Relaxed structures from a DFT study of Be on Ga's site at the I2 stacking fault on (0001) in GaN (P63mc)

They can include metastable forms and reference structures, such as a clean host or a free molecule. Learned potentials proposed many of the starting structures, and made any amorphous part.

A guest at one site (BeGa119N120, charge -1), relaxed in r2SCAN:
240
Lattice="9.551 -5.5143 0 0 11.0286 0 -1.5918 -0.9191 25.9299" pbc="T T T"
Ga 4.776 -2.757 0.009
Ga 7.96 -2.759 0.009
Ga 0.001 0 0.01
Ga 3.184 -0.001 0.004
Ga 6.367 0 0.01
Ga 1.592 2.756 0.004
Ga 4.776 2.756 0.005
Ga 7.958 2.756 0.009
Ga 0.001 5.513 0.009
Ga 3.184 5.513 0.01
Ga 6.366 5.513 0.009
Ga 1.592 8.272 0.009
N 3.184 -0.001 1.947
N 1.592 2.756 1.947
N 4.776 2.756 1.947
N 4.776 -2.756 1.956
N 7.961 -2.759 1.956
N 0.002 0 1.956
N 6.366 0 1.956
N 7.958 2.755 1.956
N 0.002 5.513 1.956
N 3.184 5.512 1.956
N 6.365 5.513 1.956
N 1.592 8.273 1.956
Ga 6.368 -3.677 2.607
Ga 1.597 -0.915 2.612
Ga 4.77 -0.915 2.612
Ga 7.959 -0.919 2.605
Ga 0.007 1.84 2.612
Ga 3.184 1.837 2.602
Ga 6.361 1.84 2.612
Ga 1.593 4.588 2.612
Ga 4.775 4.588 2.612
Ga 7.96 4.595 2.605
Ga 0 7.352 2.607
Ga 3.184 7.351 2.605
N 7.961 -0.92 4.548
N 3.184 1.837 4.528
N 7.958 4.594 4.548
N 3.184 7.353 4.548
N 6.368 -3.677 4.552
N 1.6 -0.912 4.555
N 4.768 -0.912 4.555
N 0.011 1.841 4.555
N 6.357 1.841 4.555
N 1.595 4.584 4.555
N 4.773 4.584 4.555
N 0 7.352 4.552
Ga 7.967 -2.761 5.199
Ga 4.774 -2.749 5.199
Ga 0.001 0 5.197
Ga 3.184 0.031 5.246
Ga 6.366 0 5.197
Ga 1.619 2.741 5.246
Ga 4.749 2.741 5.246
Ga 7.951 2.754 5.199
Ga 0.007 5.508 5.199
Ga 3.184 5.512 5.197
Ga 6.361 5.508 5.199
Ga 1.593 8.279 5.199
N 7.976 -2.766 7.144
N 4.774 -2.74 7.144
N -0.005 -0.004 7.139
N 6.373 -0.004 7.139
N 7.943 2.749 7.144
N 0.015 5.503 7.144
N 3.184 5.52 7.139
N 6.353 5.503 7.144
N 1.593 8.289 7.144
N 3.184 0.111 7.179
N 1.689 2.701 7.179
N 4.679 2.701 7.179
Ga 6.368 -3.677 7.774
Ga 1.624 -0.872 7.77
Ga 4.744 -0.872 7.77
Ga 7.962 -0.921 7.775
Ga 0.057 1.841 7.77
Be 3.184 1.838 7.781
Ga 6.31 1.841 7.77
Ga 1.617 4.543 7.77
Ga 4.75 4.543 7.77
Ga 7.957 4.593 7.775
Ga 0 7.352 7.774
Ga 3.184 7.355 7.775
N 3.184 1.838 9.611
N 6.368 -3.677 9.729
N 1.591 -0.917 9.727
N 4.777 -0.917 9.727
N 7.962 -0.921 9.73
N 0.002 1.836 9.727
N 6.366 1.836 9.727
N 1.595 4.595 9.727
N 4.773 4.595 9.727
N 7.957 4.594 9.73
N 0 7.352 9.729
N 3.184 7.354 9.73
Ga 3.184 0.042 10.311
Ga 1.629 2.735 10.311
Ga 4.739 2.735 10.311
Ga 7.966 -2.762 10.353
Ga 4.776 -2.75 10.353
Ga 0.001 0 10.354
Ga 6.366 0 10.354
Ga 7.952 2.753 10.353
Ga 0.007 5.51 10.353
Ga 3.184 5.512 10.354
Ga 6.361 5.51 10.353
Ga 1.592 8.279 10.353
N 4.777 -2.756 12.317
N 7.961 -2.759 12.317
N -0.001 -0.001 12.318
N 3.184 0.005 12.297
N 6.369 -0.001 12.318
N 1.597 2.754 12.297
N 4.771 2.754 12.297
N 7.959 2.755 12.317
N 0.002 5.514 12.317
N 3.184 5.515 12.318
N 6.366 5.514 12.317
N 1.592 8.272 12.317
Ga 7.959 -4.597 12.949
Ga 3.184 -1.828 12.938
Ga 6.369 -1.839 12.949
Ga 1.596 0.921 12.938
Ga 4.772 0.921 12.938
Ga 7.96 0.917 12.949
Ga 0.009 3.67 12.938
Ga 3.184 3.671 12.938
Ga 6.359 3.67 12.938
Ga 1.593 6.434 12.949
Ga 4.775 6.434 12.949
Ga -0.001 9.19 12.949
N 7.959 -4.596 14.911
N 3.184 -1.836 14.905
N 6.369 -1.839 14.911
N 1.593 0.919 14.906
N 4.775 0.919 14.905
N 7.96 0.918 14.911
N 0.003 3.674 14.905
N 3.184 3.675 14.905
N 6.365 3.674 14.905
N 1.592 6.434 14.911
N 4.776 6.434 14.911
N 0 9.189 14.911
Ga 6.368 -3.677 15.548
Ga 1.592 -0.918 15.545
Ga 4.776 -0.918 15.545
Ga 7.962 -0.921 15.545
Ga 0.002 1.837 15.545
Ga 3.184 1.837 15.544
Ga 6.366 1.837 15.545
Ga 1.593 4.594 15.545
Ga 4.775 4.594 15.545
Ga 7.957 4.593 15.545
Ga 0 7.352 15.548
Ga 3.184 7.355 15.545
N 6.368 -3.677 17.506
N 1.592 -0.92 17.504
N 4.776 -0.92 17.504
N 7.96 -0.92 17.504
N 0.001 1.837 17.504
N 3.184 1.837 17.503
N 6.368 1.837 17.504
N 1.592 4.594 17.504
N 4.776 4.594 17.504
N 7.959 4.594 17.504
N 0 7.352 17.506
N 3.184 7.353 17.504
Ga 7.96 -4.596 18.142
Ga 3.184 -1.838 18.142
Ga 6.368 -1.839 18.142
Ga 1.592 0.918 18.142
Ga 4.776 0.918 18.142
Ga 7.959 0.918 18.142
Ga 0.001 3.675 18.142
Ga 3.184 3.675 18.142
Ga 6.367 3.675 18.142
Ga 1.593 6.433 18.142
Ga 4.775 6.432 18.142
Ga 0 9.19 18.142
N 7.959 -4.596 20.098
N 3.184 -1.839 20.098
N 6.368 -1.839 20.098
N 1.592 0.918 20.097
N 4.776 0.918 20.097
N 7.959 0.918 20.098
N 0 3.676 20.098
N 3.184 3.676 20.097
N 6.367 3.675 20.098
N 1.592 6.433 20.098
N 4.776 6.432 20.098
N 0 9.19 20.098
Ga 6.368 -3.677 20.74
Ga 1.592 -0.92 20.74
Ga 4.776 -0.92 20.74
Ga 7.959 -0.92 20.74
Ga 0 1.837 20.74
Ga 3.184 1.837 20.74
Ga 6.368 1.837 20.74
Ga 1.592 4.595 20.74
Ga 4.776 4.595 20.74
Ga 7.959 4.594 20.74
Ga 0 7.351 20.74
Ga 3.184 7.351 20.74
N 6.367 -3.677 22.693
N 1.592 -0.92 22.692
N 4.776 -0.92 22.692
N 7.959 -0.92 22.693
N 0 1.838 22.692
N 3.184 1.838 22.692
N 6.368 1.838 22.693
N 1.592 4.595 22.692
N 4.776 4.595 22.693
N 7.959 4.594 22.692
N 0 7.351 22.693
N 3.184 7.351 22.693
Ga 7.959 -4.596 23.338
Ga 3.184 -1.839 23.338
Ga 6.368 -1.839 23.34
Ga 1.592 0.918 23.337
Ga 4.776 0.918 23.338
Ga 7.96 0.918 23.34
Ga 0 3.676 23.338
Ga 3.184 3.676 23.338
Ga 6.368 3.675 23.34
Ga 1.592 6.433 23.34
Ga 4.776 6.433 23.34
Ga 0 9.19 23.338
N 7.959 -4.597 25.286
N 3.185 -1.839 25.286
N 6.368 -1.839 25.29
N 1.592 0.918 25.284
N 4.776 0.918 25.286
N 7.959 0.918 25.289
N 0.001 3.676 25.286
N 3.184 3.676 25.286
N 6.367 3.675 25.29
N 1.592 6.433 25.29
N 4.776 6.433 25.289
N -0.001 9.19 25.286

A guest at one site (BeGa119N120, charge -1), relaxed in r2SCAN:
240
Lattice="9.551 -5.5143 0 0 11.0286 0 -1.5918 -0.9191 25.9299" pbc="T T T"
N 4.775 -2.756 1.946
N 7.959 -2.757 1.946
N -0.002 0 1.946
N 3.183 0.006 1.928
N 6.368 0 1.946
N 1.596 2.755 1.928
N 4.77 2.755 1.928
N 7.958 2.757 1.946
N 0 5.514 1.946
N 3.183 5.516 1.946
N 6.366 5.514 1.946
N 1.591 8.272 1.946
Ga 6.367 -3.676 2.576
Ga 1.597 -0.914 2.568
Ga 4.769 -0.914 2.568
Ga 7.958 -0.919 2.576
Ga 0.006 1.841 2.568
Ga 3.183 1.838 2.569
Ga 6.36 1.841 2.568
Ga 1.593 4.588 2.568
Ga 4.774 4.588 2.568
Ga 7.959 4.596 2.576
Ga 0 7.353 2.576
Ga 3.183 7.352 2.576
N 6.367 -3.676 4.537
N 1.593 -0.918 4.532
N 4.774 -0.918 4.532
N 7.959 -0.919 4.537
N 0.001 1.839 4.532
N 3.183 1.838 4.534
N 6.366 1.839 4.532
N 1.591 4.594 4.532
N 4.775 4.594 4.532
N 7.959 4.595 4.537
N 0 7.353 4.537
N 3.183 7.352 4.537
Ga 4.775 -2.756 5.169
Ga 7.96 -2.758 5.169
Ga 0.001 0.001 5.167
Ga 3.183 0.001 5.169
Ga 6.366 0.001 5.167
Ga 1.592 2.757 5.169
Ga 4.774 2.757 5.169
Ga 7.957 2.757 5.169
Ga 0.001 5.514 5.169
Ga 3.183 5.513 5.167
Ga 6.366 5.514 5.169
Ga 1.592 8.273 5.169
N 4.775 -2.757 7.128
N 7.959 -2.757 7.128
N 0 0 7.127
N 3.183 0 7.128
N 6.367 0 7.127
N 1.592 2.757 7.128
N 4.775 2.757 7.128
N 7.958 2.757 7.128
N 0 5.514 7.128
N 3.183 5.514 7.127
N 6.366 5.514 7.128
N 1.591 8.272 7.128
Ga 6.367 -3.676 7.766
Ga 1.591 -0.919 7.766
Ga 4.775 -0.919 7.766
Ga 7.959 -0.919 7.765
Ga 0 1.838 7.766
Ga 3.183 1.838 7.766
Ga 6.367 1.838 7.766
Ga 1.592 4.595 7.766
Ga 4.775 4.595 7.766
Ga 7.959 4.595 7.765
Ga 0 7.353 7.766
Ga 3.183 7.353 7.765
N 6.367 -3.676 9.722
N 1.591 -0.919 9.722
N 4.776 -0.919 9.722
N 7.959 -0.919 9.722
N 0 1.838 9.722
N 3.183 1.838 9.722
N 6.367 1.838 9.722
N 1.592 4.596 9.722
N 4.775 4.595 9.722
N 7.959 4.595 9.722
N -0.001 7.353 9.722
N 3.183 7.353 9.722
Ga 4.775 -2.757 10.363
Ga 7.959 -2.757 10.363
Ga -0.001 0 10.362
Ga 3.183 0 10.362
Ga 6.367 0 10.363
Ga 1.591 2.758 10.362
Ga 4.775 2.757 10.363
Ga 7.958 2.757 10.363
Ga 0 5.515 10.363
Ga 3.183 5.515 10.363
Ga 6.367 5.514 10.363
Ga 1.591 8.272 10.363
N 4.776 -2.757 12.317
N 7.959 -2.757 12.317
N -0.001 0 12.316
N 3.184 0 12.316
N 6.367 0 12.318
N 1.591 2.758 12.316
N 4.775 2.757 12.318
N 7.958 2.757 12.317
N 0 5.515 12.317
N 3.183 5.515 12.318
N 6.366 5.514 12.317
N 1.591 8.272 12.317
Ga 7.958 -4.595 12.964
Ga 3.184 -1.838 12.964
Ga 6.367 -1.838 12.966
Ga 1.591 0.919 12.962
Ga 4.775 0.919 12.964
Ga 7.959 0.919 12.966
Ga 0 3.677 12.964
Ga 3.183 3.677 12.964
Ga 6.367 3.676 12.966
Ga 1.591 6.434 12.966
Ga 4.775 6.434 12.966
Ga -0.001 9.191 12.964
N 7.958 -4.596 14.914
N 3.184 -1.838 14.914
N 6.367 -1.838 14.917
N 1.591 0.919 14.912
N 4.776 0.918 14.914
N 7.959 0.919 14.917
N 0 3.677 14.914
N 3.183 3.677 14.914
N 6.367 3.676 14.917
N 1.591 6.434 14.917
N 4.775 6.433 14.917
N -0.001 9.191 14.914
Ga 6.368 -3.677 15.569
Ga 1.591 -0.919 15.564
Ga 4.774 -0.919 15.57
Ga 7.96 -0.919 15.569
Ga -0.001 1.838 15.564
Ga 3.183 1.838 15.564
Ga 6.366 1.837 15.569
Ga 1.591 4.595 15.57
Ga 4.774 4.595 15.569
Ga 7.959 4.596 15.57
Ga -0.001 7.354 15.569
Ga 3.183 7.354 15.569
N 6.369 -3.677 17.516
N 1.591 -0.919 17.507
N 4.773 -0.918 17.516
N 7.961 -0.92 17.516
N 0 1.838 17.507
N 3.183 1.838 17.507
N 6.365 1.837 17.516
N 1.591 4.593 17.516
N 4.773 4.594 17.516
N 7.96 4.596 17.516
N -0.001 7.355 17.516
N 3.183 7.355 17.516
Ga 7.965 -4.593 18.172
Ga 3.178 -1.834 18.172
Ga 6.366 -1.838 18.164
Ga 1.591 0.919 18.162
Ga 4.769 0.922 18.172
Ga 7.959 0.919 18.166
Ga 0.001 3.669 18.172
Ga 3.182 3.669 18.172
Ga 6.367 3.677 18.164
Ga 1.591 6.433 18.164
Ga 4.775 6.433 18.166
Ga 0.005 9.195 18.172
N 7.969 -4.592 20.115
N 3.175 -1.83 20.115
N 6.368 -1.839 20.108
N 1.591 0.919 20.088
N 4.764 0.922 20.115
N 7.959 0.919 20.112
N 0.002 3.666 20.115
N 3.18 3.666 20.115
N 6.366 3.676 20.109
N 1.591 6.435 20.108
N 4.775 6.434 20.112
N 0.007 9.198 20.115
Ga 6.375 -3.679 20.759
Ga 1.591 -0.888 20.806
Ga 4.774 -0.918 20.757
Ga 7.965 -0.924 20.759
Ga 0.026 1.823 20.806
Ga 3.156 1.823 20.806
Ga 6.359 1.835 20.759
Ga 1.591 4.594 20.757
Ga 4.768 4.59 20.759
Ga 7.96 4.596 20.757
Ga 0.001 7.361 20.759
Ga 3.182 7.361 20.759
N 6.383 -3.684 22.704
N 4.78 -0.922 22.699
N 7.974 -0.929 22.704
N 1.591 -0.807 22.739
N 0.096 1.783 22.739
N 3.086 1.782 22.739
N 6.35 1.83 22.704
N 1.591 4.601 22.699
N 4.76 4.585 22.704
N 7.953 4.593 22.699
N 0.001 7.371 22.704
N 3.182 7.371 22.704
Ga 8.016 -4.591 23.331
Ga 3.151 -1.79 23.331
Ga 6.369 -1.839 23.335
Be 1.591 0.919 23.342
Ga 4.717 0.923 23.331
Ga 7.959 0.919 23.335
Ga 0.024 3.625 23.331
Ga 3.158 3.625 23.331
Ga 6.364 3.675 23.335
Ga 1.591 6.437 23.335
Ga 4.775 6.434 23.335
Ga 0.032 9.238 23.331
N 1.591 0.919 25.174
N 7.96 -4.597 25.288
N 3.184 -1.836 25.288
N 6.368 -1.839 25.289
N 4.774 0.918 25.288
N 7.959 0.919 25.289
N 0.001 3.676 25.288
N 3.181 3.676 25.288
N 6.365 3.675 25.289
N 1.591 6.436 25.289
N 4.775 6.434 25.289
N -0.001 9.192 25.288
Ga 3.182 -3.669 25.915
Ga 6.374 -3.679 25.915
Ga -1.591 -0.918 25.915
Ga 1.591 -0.877 25.875
Ga 4.773 -0.918 25.915
Ga 0.036 1.817 25.875
Ga 3.147 1.817 25.875
Ga 6.36 1.835 25.915
Ga -1.586 4.591 25.915
Ga 1.591 4.594 25.915
Ga 4.769 4.591 25.915
Ga 0 7.36 25.915

A guest at one site (BeGa119N120, charge -1), relaxed in r2SCAN:
240
Lattice="9.551 -5.5143 0 0 11.0286 0 -1.5918 -0.9191 25.9299" pbc="T T T"
Be 0 0 0.004
N 0 0 1.836
N 4.774 -2.756 1.951
N 7.959 -2.759 1.95
N 3.183 0.002 1.95
N 6.368 0 1.951
N 1.593 2.756 1.95
N 4.777 2.758 1.951
N 7.961 2.757 1.95
N 0 5.512 1.951
N 3.184 5.514 1.951
N 6.369 5.516 1.95
N 1.59 8.272 1.95
Ga 1.556 -0.898 2.537
Ga 0 1.796 2.537
Ga 7.996 4.616 2.537
Ga 6.369 -3.677 2.577
Ga 4.769 -0.916 2.577
Ga 7.96 -0.926 2.577
Ga 3.182 1.837 2.577
Ga 6.374 1.843 2.577
Ga 1.591 4.588 2.577
Ga 4.782 4.598 2.577
Ga 0 7.354 2.577
Ga 3.178 7.357 2.577
N 6.367 -3.675 4.538
N 1.587 -0.916 4.52
N 4.775 -0.919 4.538
N 7.959 -0.919 4.538
N 0 1.833 4.52
N 3.185 1.839 4.538
N 6.368 1.838 4.538
N 1.592 4.595 4.538
N 4.776 4.596 4.538
N 7.964 4.598 4.52
N 0 7.351 4.538
N 3.183 7.353 4.538
Ga 4.776 -2.757 5.168
Ga 7.965 -2.762 5.16
Ga 0 0 5.161
Ga 3.177 -0.002 5.16
Ga 6.368 0 5.168
Ga 1.586 2.753 5.16
Ga 4.775 2.757 5.168
Ga 7.961 2.764 5.16
Ga 0 5.515 5.168
Ga 3.184 5.514 5.168
Ga 6.374 5.512 5.16
Ga 1.591 8.279 5.16
N 4.776 -2.757 7.129
N 7.961 -2.758 7.124
N 0 0 7.126
N 3.183 -0.001 7.124
N 6.368 0 7.129
N 1.591 2.756 7.124
N 4.776 2.757 7.129
N 7.959 2.759 7.124
N 0 5.515 7.129
N 3.184 5.514 7.129
N 6.369 5.514 7.124
N 1.592 8.273 7.124
Ga 6.369 -3.677 7.759
Ga 1.591 -0.919 7.761
Ga 4.774 -0.918 7.761
Ga 7.96 -0.92 7.761
Ga 0 1.837 7.761
Ga 3.183 1.837 7.759
Ga 6.369 1.839 7.761
Ga 1.592 4.594 7.761
Ga 4.777 4.596 7.761
Ga 7.96 4.596 7.76
Ga 0 7.354 7.759
Ga 3.183 7.353 7.761
N 6.368 -3.676 9.719
N 1.592 -0.919 9.72
N 4.775 -0.919 9.72
N 7.959 -0.919 9.72
N 0 1.838 9.72
N 3.184 1.838 9.719
N 6.368 1.838 9.72
N 1.592 4.595 9.72
N 4.776 4.596 9.72
N 7.96 4.595 9.72
N 0 7.353 9.719
N 3.184 7.353 9.72
Ga 4.776 -2.757 10.356
Ga 7.959 -2.757 10.357
Ga 0 0 10.357
Ga 3.184 0 10.357
Ga 6.367 0 10.356
Ga 1.592 2.757 10.357
Ga 4.775 2.757 10.356
Ga 7.96 2.757 10.356
Ga 0 5.515 10.356
Ga 3.184 5.514 10.356
Ga 6.368 5.515 10.356
Ga 1.592 8.272 10.357
N 4.776 -2.757 12.314
N 7.959 -2.757 12.315
N 0 0 12.315
N 3.184 0 12.315
N 6.367 0 12.314
N 1.592 2.757 12.315
N 4.775 2.757 12.314
N 7.959 2.757 12.314
N 0 5.515 12.314
N 3.184 5.514 12.314
N 6.368 5.515 12.314
N 1.592 8.271 12.315
Ga 7.959 -4.595 12.958
Ga 3.184 -1.838 12.958
Ga 6.367 -1.838 12.958
Ga 1.592 0.919 12.958
Ga 4.775 0.919 12.958
Ga 7.959 0.919 12.958
Ga 0 3.677 12.958
Ga 3.184 3.676 12.958
Ga 6.367 3.676 12.957
Ga 1.592 6.433 12.958
Ga 4.776 6.434 12.958
Ga 0 9.191 12.958
N 7.959 -4.595 14.911
N 3.184 -1.838 14.912
N 6.367 -1.838 14.912
N 1.592 0.919 14.912
N 4.775 0.919 14.912
N 7.959 0.919 14.912
N 0 3.677 14.912
N 3.183 3.676 14.912
N 6.367 3.676 14.911
N 1.592 6.433 14.912
N 4.775 6.434 14.912
N 0.001 9.19 14.911
Ga 6.367 -3.676 15.56
Ga 1.592 -0.919 15.56
Ga 4.776 -0.919 15.562
Ga 7.959 -0.919 15.562
Ga 0 1.838 15.56
Ga 3.184 1.838 15.562
Ga 6.368 1.838 15.56
Ga 1.592 4.595 15.562
Ga 4.775 4.596 15.56
Ga 7.959 4.595 15.559
Ga 0 7.352 15.56
Ga 3.184 7.352 15.562
N 6.367 -3.676 17.509
N 1.592 -0.918 17.509
N 4.776 -0.919 17.512
N 7.959 -0.919 17.512
N 0.001 1.838 17.509
N 3.184 1.838 17.512
N 6.368 1.837 17.509
N 1.592 4.595 17.512
N 4.775 4.596 17.509
N 7.959 4.595 17.506
N 0 7.352 17.509
N 3.184 7.353 17.512
Ga 7.959 -4.595 18.156
Ga 3.183 -1.837 18.161
Ga 6.367 -1.839 18.161
Ga 1.591 0.919 18.162
Ga 4.777 0.92 18.161
Ga 7.959 0.92 18.162
Ga 0 3.675 18.161
Ga 3.185 3.677 18.161
Ga 6.367 3.676 18.156
Ga 1.591 6.434 18.161
Ga 4.776 6.433 18.162
Ga 0 9.191 18.156
N 7.959 -4.595 20.099
N 3.182 -1.837 20.108
N 6.367 -1.84 20.108
N 1.59 0.918 20.108
N 4.778 0.92 20.108
N 7.959 0.921 20.108
N 0 3.674 20.108
N 3.186 3.678 20.108
N 6.368 3.676 20.099
N 1.59 6.434 20.108
N 4.777 6.432 20.108
N 0 9.191 20.099
Ga 6.373 -3.68 20.764
Ga 1.585 -0.921 20.764
Ga 4.776 -0.919 20.759
Ga 7.959 -0.918 20.757
Ga -0.005 1.834 20.764
Ga 3.183 1.838 20.757
Ga 6.368 1.845 20.764
Ga 1.592 4.595 20.759
Ga 4.782 4.593 20.764
Ga 7.959 4.595 20.754
Ga -0.001 7.359 20.764
Ga 3.184 7.352 20.757
N 6.375 -3.684 22.707
N 1.581 -0.922 22.707
N 4.776 -0.919 22.704
N 7.959 -0.92 22.701
N -0.008 1.831 22.707
N 3.185 1.839 22.701
N 6.37 1.849 22.707
N 1.592 4.595 22.704
N 4.786 4.592 22.707
N 7.959 4.595 22.68
N -0.003 7.363 22.707
N 3.183 7.353 22.701
Ga 1.591 0.918 23.349
Ga 7.959 0.921 23.349
Ga 4.777 6.433 23.349
Ga 7.959 -4.626 23.399
Ga 3.176 -1.835 23.351
Ga 6.369 -1.846 23.351
Ga 4.782 0.925 23.351
Ga -0.001 3.668 23.351
Ga 3.192 3.679 23.351
Ga 6.395 3.692 23.399
Ga 1.585 6.439 23.351
Ga -0.027 9.206 23.399
N 7.959 -4.707 25.332
N 6.369 -1.856 25.297
N 3.167 -1.83 25.297
N 1.597 0.922 25.292
N 4.791 0.93 25.297
N 7.959 0.913 25.292
N -0.001 3.658 25.297
N 3.2 3.684 25.297
N 6.464 3.732 25.332
N 1.577 6.444 25.297
N 4.771 6.436 25.292
N -0.097 9.247 25.332
Ga 3.181 -3.674 25.927
Ga 6.4 -3.724 25.923
Ga 1.535 -0.923 25.923
Ga 4.776 -0.919 25.927
Ga -0.032 1.79 25.923
Ga 3.187 1.84 25.927
Ga 6.393 1.89 25.923
Ga -1.592 4.592 25.927
Ga 1.592 4.595 25.927
Ga 4.833 4.591 25.923
Ga -0.025 7.404 25.923
